Relaxed structures from a DFT study of CCHCHC adsorbed on Ni(111)

They can include metastable forms and reference structures, such as a clean host or a free molecule. Learned potentials proposed many of the starting structures, and made any amorphous part.

A slab (C4H2Ni64, net moment 37.6 μB), relaxed in rev-vdW-DF2 with the first 32 atoms held:
70
Lattice="9.8909 0 0 -4.9455 8.5658 0 0 0 22.5" pbc="T T F"
Ni 0 0 6
Ni 2.473 0 6
Ni 4.946 0 6
Ni 7.418 0 6
Ni -1.236 2.141 6
Ni 1.236 2.141 6
Ni 3.709 2.141 6
Ni 6.182 2.141 6
Ni -2.473 4.283 6
Ni 0 4.283 6
Ni 2.473 4.283 6
Ni 4.946 4.283 6
Ni -3.709 6.424 6
Ni -1.236 6.424 6
Ni 1.236 6.424 6
Ni 3.709 6.424 6
Ni 0 1.428 8.019
Ni 2.473 1.428 8.019
Ni 4.946 1.428 8.019
Ni 7.418 1.428 8.019
Ni -1.236 3.569 8.019
Ni 1.236 3.569 8.019
Ni 3.709 3.569 8.019
Ni 6.182 3.569 8.019
Ni -2.473 5.71 8.019
Ni 0 5.71 8.019
Ni 2.473 5.71 8.019
Ni 4.946 5.71 8.019
Ni -3.709 7.852 8.019
Ni -1.236 7.852 8.019
Ni 1.236 7.852 8.019
Ni 3.709 7.852 8.019
Ni 1.248 0.716 10.027
Ni 3.722 0.705 10.046
Ni 6.179 0.698 10.039
Ni 8.659 0.709 10.024
Ni 4.948 2.848 10.03
Ni 7.422 2.847 10.028
Ni 0.005 2.862 10.042
Ni 2.479 2.861 10.046
Ni -1.233 4.993 10.043
Ni 1.238 4.993 10.022
Ni 3.701 4.991 10.039
Ni 6.183 4.994 10.028
Ni -2.461 7.13 10.041
Ni 0.003 7.13 10.023
Ni 2.478 7.132 10.023
Ni 4.949 7.134 10.024
Ni 2.456 0.006 12.027
Ni 7.461 0.018 12.022
Ni 1.244 2.112 12.029
Ni 3.718 2.134 12.035
Ni 6.182 2.13 12.031
Ni 8.647 2.12 12.025
Ni 7.367 4.243 12.017
Ni 4.947 4.268 12.029
Ni 3.758 6.432 12.021
Ni 6.167 6.415 12.025
Ni -4.935 8.563 12.025
Ni 4.952 0.03 12.136
Ni -0.059 4.236 12.101
Ni 2.515 4.255 12.138
Ni -1.301 6.379 12.099
Ni 1.311 6.452 12.08
C 1.272 4.946 13.248
C -0.019 7.174 13.243
C 0.214 4.984 14.181
C -0.516 6.24 14.177
H 0.042 4.218 14.943
H -1.267 6.475 14.936

A slab (C4H2Ni64, net moment 37.4 μB), relaxed in rev-vdW-DF2 with the first 32 atoms held:
70
Lattice="9.8909 0 0 -4.9455 8.5658 0 0 0 22.5" pbc="T T F"
Ni 0 0 6
Ni 2.473 0 6
Ni 4.946 0 6
Ni 7.418 0 6
Ni -1.236 2.141 6
Ni 1.236 2.141 6
Ni 3.709 2.141 6
Ni 6.182 2.141 6
Ni -2.473 4.283 6
Ni 0 4.283 6
Ni 2.473 4.283 6
Ni 4.946 4.283 6
Ni -3.709 6.424 6
Ni -1.236 6.424 6
Ni 1.236 6.424 6
Ni 3.709 6.424 6
Ni 0 1.428 8.019
Ni 2.473 1.428 8.019
Ni 4.946 1.428 8.019
Ni 7.418 1.428 8.019
Ni -1.236 3.569 8.019
Ni 1.236 3.569 8.019
Ni 3.709 3.569 8.019
Ni 6.182 3.569 8.019
Ni -2.473 5.71 8.019
Ni 0 5.71 8.019
Ni 2.473 5.71 8.019
Ni 4.946 5.71 8.019
Ni -3.709 7.852 8.019
Ni -1.236 7.852 8.019
Ni 1.236 7.852 8.019
Ni 3.709 7.852 8.019
Ni 1.239 0.709 10.026
Ni 3.706 0.711 10.043
Ni 6.189 0.716 10.026
Ni 8.659 0.715 10.024
Ni 0.009 2.845 10.044
Ni 2.475 2.843 10.043
Ni 4.96 2.859 10.023
Ni 7.44 2.853 10.044
Ni -1.228 4.994 10.029
Ni 1.245 4.988 10.031
Ni 3.721 4.993 10.026
Ni 6.196 5.007 10.042
Ni -2.469 7.141 10.044
Ni 0.004 7.138 10.031
Ni 2.485 7.139 10.032
Ni 4.954 7.133 10.023
Ni 4.98 0 12.026
Ni 6.199 2.147 12.026
Ni 3.775 2.168 12.017
Ni -2.459 4.282 12.026
Ni 0.013 4.307 12.03
Ni 2.501 4.296 12.026
Ni 4.966 4.283 12.027
Ni -1.198 6.41 12.031
Ni 1.247 6.419 12.03
Ni 3.69 6.396 12.024
Ni 2.443 8.551 12.023
Ni 2.562 0.036 12.112
Ni 1.317 2.187 12.11
Ni 8.633 2.155 12.134
Ni 6.194 6.383 12.132
Ni 4.892 8.525 12.077
C -0.017 1.461 13.245
C -3.678 7.799 13.244
C 1.779 0.172 14.167
C 1.052 1.431 14.166
H 1.23 2.201 14.924
H -2.415 8.504 14.927

A slab (C4H2Ni64, net moment 37.7 μB), relaxed in rev-vdW-DF2 with the first 32 atoms held:
70
Lattice="9.8909 0 0 -4.9455 8.5658 0 0 0 22.5" pbc="T T F"
Ni 0 0 6
Ni 2.473 0 6
Ni 4.946 0 6
Ni 7.418 0 6
Ni -1.236 2.141 6
Ni 1.236 2.141 6
Ni 3.709 2.141 6
Ni 6.182 2.141 6
Ni -2.473 4.283 6
Ni 0 4.283 6
Ni 2.473 4.283 6
Ni 4.946 4.283 6
Ni -3.709 6.424 6
Ni -1.236 6.424 6
Ni 1.236 6.424 6
Ni 3.709 6.424 6
Ni 0 1.428 8.019
Ni 2.473 1.428 8.019
Ni 4.946 1.428 8.019
Ni 7.418 1.428 8.019
Ni -1.236 3.569 8.019
Ni 1.236 3.569 8.019
Ni 3.709 3.569 8.019
Ni 6.182 3.569 8.019
Ni -2.473 5.71 8.019
Ni 0 5.71 8.019
Ni 2.473 5.71 8.019
Ni 4.946 5.71 8.019
Ni -3.709 7.852 8.019
Ni -1.236 7.852 8.019
Ni 1.236 7.852 8.019
Ni 3.709 7.852 8.019
Ni 1.242 0.711 10.036
Ni 3.718 0.709 10.027
Ni 8.66 0.708 10.037
Ni 4.953 2.831 9.999
Ni 0.007 2.853 10.036
Ni 3.697 5.004 9.993
Ni 6.207 5.002 9.999
Ni -2.464 7.133 10.026
Ni 0.011 7.132 10.033
Ni 6.194 0.718 10.054
Ni 2.485 2.868 10.051
Ni 7.422 2.853 10.053
Ni -1.233 4.984 10.054
Ni 1.243 4.992 10.05
Ni 2.48 7.135 10.05
Ni 4.94 7.121 10.051
Ni 4.974 4.266 11.917
Ni -1.192 2.116 12.041
Ni 1.253 2.135 12.036
Ni 3.706 2.092 12.018
Ni 0.014 4.273 12.044
Ni -1.225 6.414 12.031
Ni 1.223 6.432 12.037
Ni -3.668 6.452 12.018
Ni -4.931 8.555 12.036
Ni -2.458 8.557 12.03
Ni 0.015 8.561 12.031
Ni 2.488 8.559 12.044
Ni 2.487 4.277 12.148
Ni 3.721 6.415 12.148
Ni 6.207 2.13 12.163
Ni -2.45 4.267 12.163
C 6.102 3.615 13.294
C 3.829 4.928 13.277
C 5.563 3.926 14.572
C 4.355 4.627 14.564
H 6.065 3.636 15.5
H 3.842 4.925 15.483
